Relaxed point defects in CaZnOS (P63mc)

Each is one defect in a periodic cell, named by the atoms that it adds and removes. Nearby atoms may have rearranged, and its site needn't be the most stable one. Unless it was free, the lattice is the bulk crystal's, which may come from another functional.

Sn in place of one Ca atom (Ca13O14S14SnZn14, charge +2), relaxed in r2SCAN:
56
Lattice="-7.5003 -6.4954 0 -9.3753 3.2477 0 0 0 -11.3339" pbc="T T T"
Ca -11.248 -4.372 -11.318
Ca -13.126 -1.096 -11.322
Ca -9.366 -1.076 -11.326
Ca -1.891 -1.078 -11.323
Ca -7.471 2.19 -11.324
O -7.494 -6.186 -10.676
O -9.111 -3.406 -10.678
O -5.904 -3.397 -10.683
O -13.094 -3.245 -10.654
O -11.25 -0.001 -10.663
O -7.519 0.029 -10.66
O -3.773 -0.034 -10.655
Zn -11.247 -0.004 -8.756
Zn -7.505 0.012 -8.753
Zn -7.492 -6.408 -8.711
Zn -9.294 -3.299 -8.71
Zn -5.712 -3.286 -8.716
Zn -13.114 -3.236 -8.745
Zn -3.76 -0.02 -8.747
S -11.224 -4.326 -7.89
S -13.156 -1.052 -7.895
S -9.375 -1.114 -7.891
S -5.637 -1.104 -7.877
S -1.842 -1.069 -7.893
S -7.512 2.187 -7.883
S -7.497 -4.33 -7.707
Ca -9.372 -5.412 -5.677
Ca -15.006 -2.159 -5.675
Ca -11.264 -2.162 -5.708
Ca -7.502 -2.168 -5.667
Ca -3.739 -2.152 -5.696
Ca -9.373 1.069 -5.7
Ca -5.626 1.086 -5.669
O -9.396 -3.241 -4.972
O -5.607 -3.235 -4.969
O -11.25 -0.004 -4.972
O -9.374 3.229 -4.97
O -13.145 -3.239 -4.938
O -7.494 -0.015 -4.935
O -3.737 0.018 -4.933
Zn -13.076 -3.261 -3.051
Zn -9.418 -3.241 -3.091
Zn -5.584 -3.226 -3.088
Zn -11.245 -0.012 -3.073
Zn -9.369 3.194 -3.089
Zn -3.794 -0.033 -3.046
Zn -7.51 0.054 -3.047
S -9.29 -5.381 -2.058
S -7.506 -2.252 -2.076
S -11.253 -2.17 -2.094
S -3.744 -2.167 -2.096
S -15.079 -2.125 -2.061
S -9.38 1.071 -2.097
S -5.631 1.085 -2.11
Sn -7.508 -4.334 -0.193
Ca -5.666 -1.07 0.001

Sn in place of one Ca atom (Ca13O14S14SnZn14), loosely relaxed in r2SCAN:
56
Lattice="-7.5003 -6.4954 0 -9.3753 3.2477 0 0 0 -11.3339" pbc="T T T"
Sn -7.501 -4.335 -11.331
O -7.505 -6.483 -10.583
O -13.119 -3.251 -10.644
O -9.357 -3.258 -10.586
O -5.646 -3.261 -10.588
O -11.251 -0.002 -10.645
O -7.498 0.009 -10.645
O -3.761 -0.011 -10.643
Zn -7.504 -6.489 -8.674
Zn -5.643 -3.257 -8.679
Zn -13.118 -3.242 -8.74
Zn -9.363 -3.249 -8.678
Zn -11.248 -0.009 -8.742
Zn -7.49 0.009 -8.74
Zn -3.761 -0.016 -8.739
S -11.248 -4.337 -7.823
S -13.121 -1.085 -7.814
S -9.365 -1.069 -7.816
S -5.633 -1.083 -7.813
S -1.885 -1.087 -7.814
S -7.489 2.174 -7.817
S -7.501 -4.332 -7.747
Ca -11.237 -2.158 -5.703
Ca -3.751 -2.181 -5.692
Ca -9.391 1.094 -5.696
Ca -5.625 1.083 -5.718
Ca -9.386 -5.416 -5.646
Ca -14.993 -2.172 -5.641
Ca -7.501 -2.152 -5.637
O -13.088 -3.259 -5.01
O -9.384 -3.242 -4.971
O -5.619 -3.246 -4.969
O -11.249 -0.003 -4.964
O -7.511 0.041 -5.011
O -3.777 -0.025 -5.009
O -9.379 3.242 -4.971
Zn -7.5 -6.493 -3.067
Zn -13.083 -3.267 -3.111
Zn -9.381 -3.25 -3.066
Zn -5.629 -3.244 -3.064
Zn -11.242 -0.012 -3.064
Zn -3.783 -0.025 -3.11
Zn -7.508 0.059 -3.112
S -9.429 -5.446 -2.218
S -14.946 -2.2 -2.224
S -7.506 -2.097 -2.227
S -5.625 1.079 -2.151
S -11.244 -2.173 -2.127
S -3.752 -2.178 -2.136
S -9.386 1.094 -2.133
Ca -11.245 -4.344 -0.017
Ca -13.128 -1.092 -0.017
Ca -9.367 -1.081 -0.017
Ca -5.639 -1.086 -0.029
Ca -1.883 -1.082 -0.019
Ca -7.499 2.175 -0.021

Sn in place of one Ca atom (Ca13O14S14SnZn14, charge +1, atomic moments summing to 0.8 μB), loosely relaxed in r2SCAN:
56
Lattice="-7.5003 -6.4954 0 -9.3753 3.2477 0 0 0 -11.3339" pbc="T T T"
O -13.104 -3.25 -10.657
O -11.248 -0.004 -10.661
O -7.509 0.019 -10.66
O -3.765 -0.027 -10.655
O -7.503 -6.278 -10.629
O -9.185 -3.361 -10.628
O -5.819 -3.359 -10.63
Zn -11.248 -0.008 -8.755
Zn -7.496 0.014 -8.752
Zn -7.507 -6.429 -8.69
Zn -9.329 -3.273 -8.688
Zn -5.684 -3.282 -8.69
Zn -13.117 -3.242 -8.749
Zn -3.761 -0.016 -8.748
S -11.233 -4.331 -7.86
S -13.14 -1.073 -7.861
S -9.368 -1.091 -7.86
S -5.637 -1.099 -7.852
S -1.862 -1.076 -7.862
S -7.509 2.189 -7.858
S -7.504 -4.326 -7.707
Ca -11.249 -2.161 -5.703
Ca -3.747 -2.172 -5.691
Ca -9.382 1.084 -5.694
Ca -5.624 1.082 -5.694
Ca -9.385 -5.421 -5.647
Ca -14.991 -2.171 -5.643
Ca -7.502 -2.152 -5.635
O -13.104 -3.255 -4.971
O -9.39 -3.244 -4.971
O -5.615 -3.243 -4.967
O -11.248 -0.004 -4.965
O -7.504 0.026 -4.971
O -3.765 -0.014 -4.97
O -9.375 3.237 -4.967
Zn -13.087 -3.263 -3.073
Zn -9.393 -3.245 -3.076
Zn -5.622 -3.243 -3.071
Zn -11.242 -0.013 -3.065
Zn -3.771 -0.022 -3.072
Zn -7.51 0.054 -3.074
Zn -9.373 3.243 -3.072
S -9.386 -5.421 -2.157
S -14.984 -2.179 -2.161
S -7.507 -2.143 -2.171
S -11.244 -2.174 -2.106
S -3.755 -2.179 -2.117
S -9.386 1.095 -2.113
S -5.624 1.077 -2.126
Sn -7.501 -4.334 -0.065
Ca -11.238 -4.359 -0.006
Ca -13.13 -1.094 -0.009
Ca -9.365 -1.085 -0.013
Ca -5.654 -1.088 -0.02
Ca -1.883 -1.081 -0.014
Ca -7.49 2.188 -0.011
